Relaxed structures from a DFT study of P on S's site beside a vacancy of S across the layer in free-standing monolayer 2H-WS2

They can include metastable forms and reference structures, such as a clean host or a free molecule. Learned potentials proposed many of the starting structures, and made any amorphous part.

A slab (PS70W36, charge +2, net moment 1 μB), relaxed in r2SCAN+rVV10:
107
Lattice="19.0199 0 0 -9.5099 16.4717 0 0 0 19" pbc="T T F"
S 6.338 1.822 7.91
S 9.51 1.822 7.901
S 12.683 1.823 7.912
S 4.748 4.571 7.916
S 7.923 4.571 7.888
S 11.097 4.57 7.889
S 14.271 4.57 7.917
S -3.163 7.321 7.911
S 3.162 7.322 7.91
S 6.336 7.32 7.888
S 9.509 7.32 7.882
S 12.684 7.32 7.889
S -4.75 10.068 7.9
S -1.581 10.059 7.916
S 1.581 10.058 7.917
S 4.748 10.069 7.901
S 7.922 10.069 7.888
S 11.097 10.068 7.888
S -6.336 12.816 7.911
S -3.173 12.817 7.916
S 0 12.81 7.918
S 3.174 12.818 7.917
S 6.336 12.816 7.912
S 9.509 12.818 7.917
S -1.593 15.556 7.916
S 1.594 15.555 7.917
S 3.136 1.825 7.961
S 15.885 1.825 7.963
S -1.565 4.547 7.962
S 1.564 4.547 7.961
S -0.001 7.282 7.951
S -7.939 15.587 7.962
S -4.788 15.574 7.95
S 4.787 15.575 7.952
S 7.938 15.588 7.963
W 9.511 5.49 9.445
W 7.925 8.236 9.445
W 11.093 8.234 9.445
W 3.144 0.015 9.536
W 6.34 0.004 9.485
W 12.678 0.006 9.486
W 15.875 0.014 9.538
W 4.776 2.741 9.484
W 7.929 2.749 9.459
W 11.089 2.747 9.46
W 14.246 2.741 9.486
W -3.179 5.509 9.485
W 0 5.459 9.537
W 3.177 5.51 9.484
W 6.347 5.494 9.454
W 12.672 5.496 9.455
W -1.591 8.234 9.485
W 1.589 8.232 9.485
W 4.76 8.236 9.459
W 14.261 8.236 9.46
W -3.171 10.98 9.471
W 0.001 10.977 9.478
W 3.169 10.982 9.471
W 6.339 10.974 9.46
W 9.511 10.97 9.455
W 12.679 10.976 9.459
W -7.913 13.708 9.485
W -4.758 13.721 9.485
W -1.587 13.728 9.478
W 1.585 13.726 9.478
W 4.76 13.721 9.486
W 7.912 13.711 9.486
W 0.001 16.47 9.471
W 1.698 2.81 9.588
W 17.321 2.811 9.591
W 9.511 16.339 9.59
P 0 1.83 10.754
S 6.366 1.837 11.041
S 9.509 1.836 11.024
S 12.653 1.838 11.042
S 4.782 4.591 11.032
S 7.933 4.583 11.014
S 11.086 4.582 11.015
S 14.236 4.591 11.033
S -3.19 7.339 11.041
S 3.19 7.339 11.041
S 6.351 7.323 11.014
S 9.509 7.32 11.005
S 12.668 7.324 11.015
S -4.761 10.062 11.023
S -1.589 10.069 11.039
S 1.588 10.068 11.039
S 4.76 10.061 11.024
S 7.927 10.054 11.015
S 11.093 10.053 11.015
S -6.333 12.784 11.041
S -3.169 12.806 11.038
S -0.001 12.81 11.037
S 3.169 12.807 11.04
S 6.334 12.783 11.042
S 9.51 12.777 11.032
S -1.581 15.558 11.039
S 1.581 15.557 11.04
S 3.238 1.855 11.115
S 15.782 1.855 11.118
S -1.642 4.622 11.117
S 1.641 4.62 11.115
S 0 7.329 11.055
S -7.912 15.484 11.116
S 7.913 15.485 11.118
S -4.748 15.551 11.054
S 4.746 15.551 11.056

A slab (PS70W36, charge +1), relaxed in r2SCAN+rVV10:
107
Lattice="19.0199 0 0 -9.5099 16.4717 0 0 0 19" pbc="T T F"
S 6.337 1.822 7.912
S 9.509 1.822 7.899
S 12.681 1.822 7.908
S 4.749 4.571 7.917
S 7.923 4.57 7.886
S 11.095 4.57 7.885
S 14.269 4.572 7.913
S -3.164 7.323 7.908
S -0.001 7.283 7.95
S 3.162 7.322 7.909
S 6.335 7.32 7.885
S 9.509 7.32 7.877
S 12.683 7.321 7.885
S -4.749 10.069 7.899
S -1.581 10.059 7.914
S 1.58 10.059 7.914
S 4.748 10.069 7.898
S 7.922 10.069 7.885
S 11.097 10.069 7.886
S -6.335 12.816 7.911
S -3.174 12.817 7.916
S -0.001 12.811 7.916
S 3.173 12.817 7.914
S 6.335 12.816 7.909
S 9.51 12.818 7.917
S -1.594 15.555 7.916
S 1.592 15.555 7.914
S 3.138 1.825 7.965
S 15.882 1.825 7.961
S -1.567 4.549 7.961
S 1.565 4.548 7.964
S -7.937 15.586 7.965
S -4.787 15.574 7.954
S 4.787 15.574 7.951
S 7.938 15.586 7.964
W 9.509 5.49 9.443
W 7.925 8.235 9.443
W 11.093 8.235 9.443
W 3.145 0.013 9.542
W 6.342 0.004 9.489
W 12.677 0.004 9.485
W 15.874 0.014 9.539
W 4.776 2.741 9.489
W 7.929 2.747 9.46
W 11.091 2.747 9.459
W 14.243 2.742 9.485
W -3.18 5.511 9.485
W -0.001 5.461 9.538
W 3.177 5.51 9.487
W 6.349 5.495 9.455
W 12.67 5.495 9.453
W -1.591 8.235 9.485
W 1.59 8.234 9.485
W 4.758 8.237 9.459
W 14.26 8.237 9.459
W -3.17 10.98 9.472
W -0.001 10.978 9.478
W 3.169 10.98 9.471
W 6.339 10.976 9.459
W 9.509 10.97 9.455
W 12.68 10.975 9.46
W -7.912 13.708 9.489
W -4.759 13.72 9.489
W -1.587 13.726 9.479
W 1.586 13.726 9.478
W 4.758 13.72 9.486
W 7.911 13.709 9.487
W 0 16.47 9.472
W 1.701 2.811 9.593
W 17.318 2.812 9.59
W 9.511 16.337 9.595
P -0.001 1.83 10.752
S 6.368 1.837 11.046
S 9.511 1.835 11.026
S 12.652 1.837 11.043
S 4.784 4.592 11.035
S 7.934 4.583 11.016
S 11.085 4.583 11.015
S 14.235 4.592 11.033
S -3.191 7.341 11.043
S 3.19 7.341 11.044
S 6.351 7.324 11.015
S 9.509 7.32 11.004
S 12.668 7.324 11.014
S -4.761 10.061 11.026
S -1.588 10.069 11.042
S 1.588 10.069 11.041
S 4.76 10.062 11.025
S 7.926 10.053 11.015
S 11.092 10.052 11.016
S -6.333 12.781 11.046
S -3.168 12.805 11.044
S 0 12.81 11.04
S 3.168 12.805 11.042
S 6.332 12.782 11.044
S 9.509 12.775 11.035
S -1.579 15.556 11.044
S 1.58 15.556 11.042
S 3.238 1.854 11.122
S 15.78 1.855 11.117
S -1.642 4.623 11.117
S 1.64 4.623 11.119
S -0.001 7.332 11.058
S -7.912 15.482 11.123
S -4.745 15.549 11.062
S 4.744 15.55 11.058
S 7.911 15.483 11.12

A slab (PS70W36, charge +1, net moment 2 μB), relaxed in r2SCAN+rVV10:
107
Lattice="19.0199 0 0 -9.5099 16.4717 0 0 0 19" pbc="T T F"
S 6.324 1.822 7.919
S 9.51 1.823 7.907
S 12.698 1.824 7.921
S 4.737 4.565 7.92
S 7.92 4.569 7.897
S 11.101 4.569 7.897
S 14.282 4.565 7.921
S -3.155 7.308 7.919
S -0.001 7.282 7.948
S 3.155 7.309 7.919
S 6.333 7.318 7.897
S 9.51 7.32 7.89
S 12.688 7.318 7.897
S -4.75 10.068 7.906
S -1.581 10.058 7.92
S 1.581 10.058 7.92
S 4.75 10.069 7.907
S 7.923 10.074 7.897
S 11.097 10.073 7.897
S -6.343 12.829 7.919
S -3.174 12.818 7.92
S 0 12.811 7.92
S 3.175 12.819 7.921
S 6.344 12.829 7.92
S 9.51 12.83 7.92
S -4.788 15.574 7.948
S -1.593 15.557 7.92
S 1.594 15.556 7.921
S 4.788 15.575 7.95
S 3.099 1.823 7.976
S 15.922 1.823 7.979
S -1.544 4.516 7.977
S 1.544 4.516 7.976
S -7.955 15.621 7.976
S 7.956 15.622 7.979
W 3.145 0.015 9.537
W 6.334 0.002 9.488
W 12.685 0.004 9.489
W 15.874 0.013 9.539
W 4.752 2.741 9.488
W 7.923 2.746 9.465
W 11.096 2.744 9.466
W 14.272 2.741 9.49
W -3.167 5.487 9.49
W 0.001 5.461 9.538
W 3.165 5.489 9.488
W 6.337 5.488 9.46
W 9.511 5.488 9.452
W 12.681 5.49 9.462
W -4.753 8.233 9.465
W -1.585 8.231 9.488
W 1.584 8.229 9.488
W 4.755 8.233 9.465
W 7.924 8.237 9.452
W 11.095 8.235 9.452
W -6.341 10.983 9.465
W -3.17 10.98 9.475
W 0.001 10.978 9.481
W 3.17 10.982 9.475
W 6.34 10.981 9.466
W 9.511 10.981 9.461
W -7.926 13.73 9.489
W -4.759 13.728 9.487
W -1.586 13.728 9.481
W 1.586 13.726 9.481
W 4.761 13.728 9.489
W 7.925 13.733 9.49
W 0.001 16.47 9.475
W -1.589 2.749 9.596
W 1.587 2.746 9.591
W -9.508 16.466 9.596
S 6.349 1.836 11.041
S 9.509 1.835 11.028
S 12.671 1.837 11.042
S 4.768 4.582 11.036
S 7.929 4.58 11.019
S 11.091 4.58 11.02
S 14.251 4.583 11.038
S -3.18 7.325 11.041
S 3.181 7.325 11.041
S 6.347 7.321 11.019
S 9.509 7.32 11.011
S 12.674 7.322 11.02
S -4.76 10.063 11.028
S -1.588 10.068 11.041
S 1.588 10.067 11.041
S 4.759 10.062 11.028
S 7.927 10.06 11.02
S 11.093 10.059 11.019
S -6.341 12.799 11.041
S -3.17 12.807 11.041
S 0 12.81 11.041
S 3.17 12.808 11.042
S 6.342 12.799 11.041
S 9.51 12.794 11.037
S -1.582 15.558 11.041
S 1.582 15.557 11.042
P 0 1.83 11.065
S 3.193 1.853 11.106
S 15.827 1.852 11.11
S -1.617 4.586 11.108
S 1.617 4.583 11.106
S 0 7.327 11.06
S -7.931 15.523 11.107
S 7.933 15.524 11.109
S -4.749 15.552 11.059
S 4.748 15.552 11.061

A slab (PS70W36, net moment 1 μB), relaxed in r2SCAN+rVV10:
107
Lattice="19.0199 0 0 -9.5099 16.4717 0 0 0 19" pbc="T T F"
S 6.321 1.824 7.918
S 9.51 1.824 7.906
S 12.699 1.824 7.918
S 4.737 4.564 7.918
S 7.919 4.569 7.896
S 11.101 4.569 7.896
S 14.283 4.565 7.918
S -3.156 7.306 7.918
S 0 7.28 7.95
S 3.156 7.306 7.918
S 6.332 7.318 7.896
S 9.51 7.32 7.889
S 12.688 7.318 7.896
S -4.75 10.068 7.906
S -1.581 10.056 7.92
S 1.582 10.056 7.92
S 4.751 10.068 7.906
S 7.923 10.073 7.896
S 11.097 10.073 7.896
S -6.345 12.83 7.918
S -3.176 12.818 7.92
S 0 12.811 7.92
S 3.176 12.818 7.92
S 6.345 12.83 7.918
S 9.51 12.831 7.918
S -4.79 15.576 7.95
S -1.594 15.557 7.92
S 1.595 15.557 7.92
S 4.79 15.576 7.95
S 3.097 1.823 7.977
S 15.923 1.823 7.977
S -1.543 4.515 7.977
S 1.543 4.515 7.977
S -7.956 15.622 7.977
S 7.956 15.622 7.977
W 3.145 0.014 9.541
W 6.335 0.003 9.489
W 9.51 -0.001 9.476
W 12.685 0.003 9.489
W 15.875 0.014 9.541
W 4.749 2.743 9.491
W 7.922 2.744 9.466
W 11.098 2.744 9.466
W 14.271 2.743 9.492
W -3.166 5.486 9.492
W 0 5.461 9.541
W 3.166 5.486 9.491
W 6.339 5.489 9.462
W 9.51 5.489 9.453
W 12.681 5.489 9.462
W -4.753 8.233 9.466
W -1.586 8.229 9.489
W 1.586 8.229 9.489
W 4.753 8.233 9.466
W 7.924 8.236 9.453
W 11.096 8.236 9.453
W -6.341 10.983 9.466
W -3.17 10.98 9.476
W 0 10.978 9.481
W 3.17 10.98 9.475
W 6.341 10.983 9.466
W 9.51 10.981 9.462
W -7.926 13.732 9.492
W -4.761 13.728 9.489
W -1.587 13.727 9.481
W 1.587 13.727 9.481
W 4.761 13.728 9.489
W 7.927 13.732 9.491
W 1.588 2.746 9.599
W 17.432 2.746 9.599
W -9.51 16.468 9.599
S 6.349 1.837 11.045
S 9.51 1.835 11.029
S 12.671 1.837 11.045
S 4.769 4.583 11.04
S 7.929 4.579 11.021
S 11.091 4.579 11.021
S 14.251 4.583 11.04
S -3.181 7.324 11.045
S 3.181 7.324 11.045
S 6.346 7.321 11.021
S 9.51 7.32 11.013
S 12.674 7.321 11.021
S -4.76 10.063 11.03
S -1.588 10.067 11.043
S 1.588 10.067 11.043
S 4.76 10.063 11.029
S 7.927 10.059 11.021
S 11.093 10.059 11.021
S -6.342 12.799 11.045
S -3.17 12.807 11.043
S 0 12.811 11.042
S 3.17 12.807 11.043
S 6.342 12.799 11.045
S 9.51 12.795 11.04
S -1.582 15.558 11.043
S 1.582 15.558 11.043
P 0 1.83 11.071
S 3.194 1.852 11.111
S 15.826 1.852 11.111
S -1.616 4.584 11.111
S 1.617 4.584 11.111
S 0 7.328 11.064
S -7.933 15.524 11.111
S 7.933 15.524 11.111
S -4.748 15.552 11.064
S 4.748 15.552 11.064

A slab (PS70W36, charge +1), relaxed in HSE06:
107
Lattice="18.9535 0 0 -9.4768 16.4142 0 0 0 19" pbc="T T F"
S 6.317 1.816 7.916
S 9.477 1.817 7.906
S 12.636 1.816 7.915
S 4.734 4.557 7.921
S 7.896 4.556 7.894
S 11.057 4.556 7.894
S 14.219 4.557 7.92
S -3.152 7.298 7.915
S 3.152 7.298 7.915
S 6.314 7.296 7.894
S 9.477 7.295 7.887
S 12.639 7.296 7.894
S -4.732 10.035 7.906
S -1.575 10.025 7.921
S 1.575 10.025 7.921
S 4.732 10.034 7.906
S 7.894 10.034 7.894
S 11.059 10.034 7.894
S -6.312 12.771 7.915
S -3.162 12.774 7.921
S 0 12.767 7.922
S 3.162 12.773 7.921
S 6.311 12.771 7.915
S 9.477 12.771 7.921
S -1.587 15.502 7.921
S 1.587 15.502 7.921
S 3.131 1.821 7.965
S 15.823 1.82 7.964
S -1.563 4.536 7.965
S 1.562 4.537 7.965
S 0 7.258 7.956
S -7.909 15.529 7.965
S -4.77 15.521 7.957
S 4.77 15.521 7.956
S 7.909 15.529 7.965
W 9.477 5.472 9.449
W 7.898 8.207 9.449
W 11.056 8.207 9.448
W 3.133 0.016 9.537
W 6.32 0.005 9.488
W 9.477 -0.001 9.474
W 12.634 0.005 9.487
W 15.82 0.015 9.537
W 4.76 2.733 9.487
W 7.901 2.738 9.463
W 11.052 2.738 9.463
W 14.194 2.733 9.486
W 0 5.441 9.537
W -3.168 5.491 9.486
W 3.167 5.492 9.487
W 6.327 5.477 9.458
W 12.626 5.477 9.458
W -1.585 8.206 9.487
W 1.585 8.206 9.487
W 4.742 8.21 9.463
W 14.211 8.21 9.462
W -3.158 10.943 9.474
W 0 10.941 9.48
W 3.158 10.943 9.474
W 6.317 10.938 9.462
W 9.477 10.932 9.458
W 12.636 10.938 9.462
W -7.884 13.661 9.486
W -4.742 13.674 9.487
W -1.581 13.68 9.48
W 1.581 13.679 9.48
W 4.742 13.674 9.487
W 7.884 13.661 9.486
W 1.692 2.8 9.588
W 17.263 2.8 9.587
W 9.477 16.285 9.589
P 0 1.823 10.762
S 6.345 1.831 11.042
S 9.477 1.829 11.024
S 12.609 1.831 11.041
S 4.767 4.576 11.031
S 7.907 4.567 11.015
S 11.047 4.567 11.015
S 14.187 4.576 11.03
S -3.178 7.315 11.041
S 3.178 7.315 11.041
S 6.329 7.3 11.015
S 9.477 7.295 11.006
S 12.625 7.299 11.015
S -4.743 10.028 11.024
S -1.582 10.035 11.039
S 1.582 10.035 11.039
S 4.743 10.028 11.024
S 7.899 10.02 11.015
S 11.054 10.02 11.015
S -6.31 12.74 11.041
S 6.31 12.74 11.041
S 9.477 12.734 11.03
S -3.157 12.762 11.039
S 0 12.767 11.037
S 3.157 12.762 11.039
S -1.575 15.503 11.039
S 1.575 15.503 11.039
S 3.227 1.851 11.113
S 15.727 1.852 11.11
S -1.637 4.603 11.111
S 1.637 4.605 11.111
S 0 7.304 11.054
S -7.887 15.429 11.112
S 7.887 15.429 11.111
S -4.731 15.498 11.054
S 4.73 15.498 11.054

A slab (PS70W36, net moment 1 μB), relaxed in HSE06:
107
Lattice="18.9535 0 0 -9.4768 16.4142 0 0 0 19" pbc="T T F"
S 6.3 1.817 7.924
S 9.477 1.818 7.913
S 12.653 1.817 7.922
S 4.722 4.549 7.923
S 7.892 4.553 7.903
S 11.061 4.554 7.902
S 14.231 4.55 7.922
S -3.145 7.283 7.922
S 3.145 7.282 7.923
S 6.31 7.293 7.902
S 9.477 7.295 7.896
S 12.643 7.293 7.902
S -4.734 10.033 7.913
S -1.576 10.022 7.926
S 1.576 10.022 7.926
S 4.734 10.033 7.912
S 7.895 10.038 7.902
S 11.059 10.038 7.902
S -6.322 12.784 7.923
S -3.165 12.774 7.926
S 0 12.766 7.926
S 3.165 12.773 7.926
S 6.322 12.784 7.922
S 9.477 12.785 7.923
S -1.589 15.503 7.927
S 1.588 15.503 7.926
S 3.091 1.817 7.978
S 15.863 1.817 7.975
S -1.54 4.504 7.976
S 1.54 4.503 7.977
S 0 7.256 7.954
S -4.772 15.522 7.955
S 4.772 15.521 7.954
S -7.926 15.564 7.977
S 7.926 15.564 7.977
W 3.133 0.014 9.539
W 6.313 0.003 9.491
W 9.477 0 9.477
W 12.641 0.003 9.489
W 15.82 0.015 9.537
W 4.733 2.734 9.492
W 7.895 2.735 9.468
W 11.059 2.735 9.467
W 14.221 2.734 9.489
W 0 5.442 9.538
W -3.155 5.467 9.49
W 3.155 5.467 9.491
W 6.317 5.471 9.464
W 9.477 5.47 9.455
W 12.636 5.471 9.463
W -4.737 8.204 9.467
W -1.58 8.2 9.49
W 1.58 8.2 9.49
W 4.737 8.204 9.467
W 7.896 8.207 9.455
W 11.057 8.207 9.455
W -6.319 10.945 9.468
W -3.159 10.942 9.477
W 0 10.94 9.483
W 3.159 10.942 9.477
W 6.319 10.945 9.467
W 9.477 10.943 9.463
W -7.899 13.683 9.491
W -4.744 13.681 9.491
W -1.582 13.679 9.483
W 1.582 13.679 9.483
W 4.744 13.68 9.489
W 7.899 13.683 9.49
W 1.584 2.737 9.592
W 17.371 2.738 9.59
W 9.477 16.409 9.593
S 6.326 1.831 11.042
S 9.477 1.829 11.026
S 12.628 1.831 11.04
S 4.751 4.567 11.035
S 7.901 4.564 11.018
S 11.053 4.563 11.018
S 14.202 4.566 11.034
S -3.169 7.298 11.04
S 3.169 7.298 11.041
S 6.324 7.296 11.018
S 9.477 7.295 11.011
S 12.63 7.296 11.018
S -4.743 10.027 11.027
S -1.582 10.031 11.04
S 1.582 10.031 11.04
S 4.743 10.028 11.026
S 7.899 10.025 11.018
S 11.054 10.025 11.018
S -6.32 12.755 11.041
S -3.159 12.763 11.041
S 0 12.766 11.039
S 3.16 12.763 11.04
S 6.32 12.755 11.04
S 9.476 12.751 11.035
S -1.577 15.504 11.041
S 1.577 15.504 11.04
P 0 1.823 11.063
S 3.18 1.848 11.104
S 15.773 1.848 11.101
S -1.612 4.565 11.102
S 1.611 4.566 11.103
S 0 7.301 11.059
S -7.908 15.47 11.104
S -4.733 15.499 11.06
S 4.733 15.499 11.058
S 7.907 15.471 11.103

A slab (PS70W36, charge -1), relaxed in r2SCAN+rVV10:
107
Lattice="19.0199 0 0 -9.5099 16.4717 0 0 0 19" pbc="T T F"
S 6.312 1.825 7.837
S 9.51 1.826 7.827
S 12.708 1.825 7.837
S 4.731 4.561 7.834
S 7.917 4.568 7.819
S 11.103 4.568 7.819
S 14.289 4.561 7.834
S -3.152 7.298 7.836
S 3.152 7.298 7.836
S 6.33 7.317 7.819
S 9.51 7.32 7.813
S 12.69 7.317 7.819
S -4.751 10.068 7.827
S -1.582 10.056 7.838
S 1.582 10.056 7.838
S 4.752 10.068 7.827
S 7.923 10.076 7.819
S 11.097 10.076 7.819
S -6.35 12.838 7.837
S -3.176 12.818 7.838
S 0 12.811 7.837
S 3.177 12.818 7.838
S 6.35 12.838 7.837
S 9.51 12.838 7.834
S -1.594 15.558 7.838
S 1.595 15.558 7.838
S 3.074 1.822 7.889
S 15.947 1.822 7.889
S -1.53 4.495 7.889
S 1.53 4.495 7.889
S 0 7.281 7.86
S -7.966 15.644 7.889
S -4.789 15.576 7.86
S 4.789 15.576 7.86
S 7.967 15.644 7.889
W 3.143 0.015 9.448
W 6.33 0.002 9.404
W 9.51 0 9.394
W 12.69 0.002 9.404
W 15.877 0.015 9.448
W 4.731 2.743 9.406
W 7.917 2.742 9.386
W 11.103 2.742 9.386
W 14.289 2.743 9.406
W -3.156 5.47 9.406
W 0 5.459 9.448
W 3.157 5.47 9.406
W 6.333 5.486 9.382
W 9.51 5.488 9.375
W 12.688 5.486 9.382
W -4.748 8.23 9.386
W -1.582 8.225 9.404
W 1.583 8.225 9.404
W 4.749 8.23 9.386
W 7.923 8.236 9.375
W 11.097 8.236 9.375
W -6.341 10.989 9.386
W -3.17 10.98 9.394
W 0 10.978 9.398
W 3.17 10.98 9.394
W 6.341 10.989 9.386
W 9.51 10.989 9.383
W -7.935 13.747 9.406
W -4.762 13.733 9.404
W -1.587 13.727 9.399
W 1.587 13.727 9.399
W 4.763 13.733 9.404
W 7.936 13.747 9.406
W 0 0.092 9.501
W -1.505 2.698 9.501
W 1.505 2.698 9.501
S 9.51 1.835 10.948
S 7.925 4.577 10.94
S 11.096 4.577 10.94
S 6.341 7.319 10.94
S 9.51 7.32 10.935
S 12.679 7.319 10.94
S -4.759 10.063 10.948
S 4.759 10.063 10.948
S 7.927 10.065 10.941
S 11.094 10.065 10.941
S 6.334 1.836 10.959
S 12.687 1.836 10.959
S 3.151 1.85 11.012
S 15.869 1.851 11.012
S -1.593 4.548 11.011
S 1.594 4.548 11.012
S 4.755 4.575 10.955
S 14.265 4.575 10.956
S -3.172 7.311 10.959
S 0 7.321 10.978
S 3.173 7.311 10.958
S -1.587 10.064 10.959
S 1.588 10.064 10.959
S -6.349 12.813 10.959
S -3.172 12.809 10.959
S 0 12.811 10.959
S 3.173 12.809 10.959
S 6.349 12.813 10.959
S 9.51 12.811 10.956
S -7.952 15.562 11.012
S -4.754 15.556 10.978
S -1.585 15.559 10.959
S 1.585 15.559 10.959
S 4.755 15.556 10.978
S 7.953 15.562 11.012
P 0 1.83 11.187

A slab (PS70W36, charge -1), relaxed in HSE06:
107
Lattice="18.9535 0 0 -9.4768 16.4142 0 0 0 19" pbc="T T F"
S 6.291 1.818 7.848
S 9.477 1.819 7.838
S 12.663 1.819 7.846
S 4.716 4.546 7.844
S 14.238 4.547 7.842
S 7.89 4.552 7.83
S 11.064 4.553 7.829
S -3.141 7.274 7.846
S 3.141 7.274 7.847
S 6.309 7.291 7.83
S 9.477 7.295 7.824
S 12.645 7.292 7.829
S -4.735 10.033 7.838
S -1.576 10.021 7.85
S 1.577 10.021 7.85
S 4.735 10.032 7.839
S 7.895 10.04 7.83
S 11.059 10.04 7.83
S -6.327 12.792 7.847
S -3.165 12.773 7.85
S 0 12.766 7.849
S 3.166 12.773 7.849
S 6.327 12.792 7.846
S 9.477 12.792 7.843
S 1.589 15.504 7.849
S 3.068 1.814 7.895
S 15.887 1.815 7.892
S -1.525 4.485 7.893
S 1.526 4.484 7.895
S 0 7.257 7.87
S -4.771 15.521 7.871
S -1.589 15.504 7.85
S 4.772 15.521 7.869
S -7.935 15.586 7.894
S 7.936 15.586 7.893
W 6.308 0.002 9.411
W 9.477 0 9.4
W 12.646 0.003 9.409
W 15.822 0.016 9.449
W 4.715 2.734 9.411
W 7.89 2.733 9.393
W 11.064 2.733 9.391
W 14.239 2.734 9.408
W -3.146 5.451 9.409
W 3.146 5.451 9.411
W 6.311 5.467 9.389
W 9.477 5.469 9.382
W 12.643 5.467 9.387
W -4.732 8.201 9.392
W -1.577 8.197 9.41
W 1.577 8.197 9.411
W 4.733 8.201 9.392
W 7.896 8.208 9.382
W 11.058 8.208 9.381
W -3.159 10.942 9.401
W 0 10.94 9.406
W 3.16 10.942 9.401
W -6.319 10.95 9.392
W 6.319 10.95 9.392
W 9.477 10.95 9.388
W -7.908 13.699 9.41
W -4.746 13.685 9.411
W -1.581 13.679 9.406
W 1.582 13.679 9.405
W 4.746 13.685 9.41
W 7.908 13.699 9.409
W 3.132 0.015 9.452
W 0 0.086 9.498
W -1.504 2.692 9.496
W 1.505 2.691 9.499
W 0 5.44 9.451
S 9.478 1.829 10.949
S 7.898 4.561 10.942
S 11.057 4.561 10.942
S 6.319 7.294 10.942
S 9.477 7.295 10.936
S 12.635 7.293 10.941
S -4.743 10.028 10.949
S 4.743 10.028 10.949
S 7.899 10.03 10.942
S 11.055 10.03 10.942
S 3.138 1.846 11.01
S 6.311 1.83 10.961
S 12.644 1.831 10.958
S 15.817 1.846 11.007
S -1.588 4.529 11.008
S 1.587 4.53 11.009
S 4.738 4.559 10.957
S 14.216 4.559 10.955
S -3.161 7.285 10.959
S 0 7.294 10.979
S 3.162 7.285 10.96
S -1.582 10.029 10.961
S 1.582 10.029 10.961
S -6.327 12.769 10.96
S -3.162 12.765 10.962
S 0 12.766 10.962
S 3.162 12.765 10.961
S 6.328 12.769 10.959
S 9.477 12.767 10.955
S -7.927 15.508 11.009
S -4.739 15.502 10.979
S -1.579 15.505 10.962
S 1.58 15.505 10.961
S 4.74 15.503 10.977
S 7.927 15.509 11.008
P 0 1.823 11.176

A slab (PS70W36, charge -2, net moment 1 μB), relaxed in r2SCAN+rVV10:
107
Lattice="19.0199 0 0 -9.5099 16.4717 0 0 0 19" pbc="T T F"
S 6.319 1.822 7.841
S 9.51 1.824 7.83
S 12.702 1.825 7.843
S 4.731 4.557 7.842
S 7.918 4.567 7.821
S 11.102 4.568 7.823
S 14.287 4.559 7.849
S -3.153 7.291 7.838
S 3.15 7.29 7.834
S 6.33 7.315 7.816
S 9.51 7.322 7.81
S 12.689 7.316 7.82
S -4.751 10.067 7.822
S -1.582 10.051 7.831
S 1.581 10.051 7.829
S 4.751 10.068 7.819
S 7.923 10.081 7.81
S 11.098 10.081 7.812
S -6.346 12.845 7.83
S -3.173 12.816 7.833
S 0 12.809 7.832
S 3.174 12.818 7.831
S 6.348 12.847 7.828
S 9.511 12.853 7.824
S -1.591 15.556 7.838
S 1.593 15.557 7.838
S 3.098 1.811 7.883
S 15.923 1.822 7.892
S -1.548 4.469 7.908
S 1.541 4.462 7.905
S -0.001 7.267 7.859
S -4.777 15.574 7.861
S 4.782 15.578 7.861
S -7.952 15.664 7.879
S 7.964 15.669 7.883
W 12.683 -0.001 9.409
W 4.744 2.737 9.415
W 7.921 2.741 9.389
W 11.098 2.741 9.391
W 14.273 2.739 9.422
W -0.002 5.447 9.45
W -3.16 5.472 9.42
W 3.157 5.468 9.413
W 6.334 5.486 9.383
W 9.509 5.491 9.376
W 12.683 5.488 9.388
W -4.749 8.232 9.384
W -1.582 8.223 9.4
W 1.581 8.222 9.398
W 4.747 8.231 9.38
W 7.923 8.242 9.369
W 11.096 8.242 9.371
W -6.34 10.995 9.378
W -3.168 10.979 9.388
W 0 10.974 9.391
W 3.169 10.979 9.385
W 6.341 10.995 9.376
W 9.51 11 9.371
W -4.756 13.732 9.401
W -1.584 13.723 9.396
W 1.586 13.724 9.395
W 4.758 13.733 9.399
W -7.933 13.759 9.396
W 7.935 13.76 9.396
W -3.172 16.469 9.408
W 0.001 16.468 9.396
W 3.166 0.016 9.453
W 15.859 0.021 9.454
W 0.012 0.135 9.477
W 1.563 2.663 9.527
W 17.448 2.684 9.542
S 7.926 4.579 10.942
S 11.09 4.58 10.944
S 6.342 7.325 10.935
S 9.508 7.328 10.93
S 12.676 7.327 10.939
S -4.761 10.068 10.941
S 4.76 10.066 10.938
S 7.927 10.075 10.929
S 11.091 10.075 10.931
S 6.352 12.82 10.949
S 9.51 12.824 10.941
S 3.189 1.838 11.035
S 6.346 1.832 10.965
S 9.509 1.831 10.951
S 12.671 1.831 10.968
S 15.826 1.835 11.043
S -1.593 4.57 11.028
S 1.591 4.558 11.018
S 4.759 4.578 10.96
S 14.257 4.58 10.967
S -3.174 7.319 10.961
S 0.001 7.314 10.972
S 3.172 7.314 10.955
S -1.586 10.062 10.953
S 1.588 10.061 10.951
S -6.351 12.819 10.951
S -3.169 12.804 10.956
S 0.001 12.804 10.954
S 3.171 12.804 10.953
S -4.743 15.547 10.984
S 4.748 15.548 10.982
S -7.954 15.572 10.999
S -1.58 15.551 10.961
S 1.582 15.551 10.961
S 7.958 15.576 10.996
P -0.002 1.843 11.19
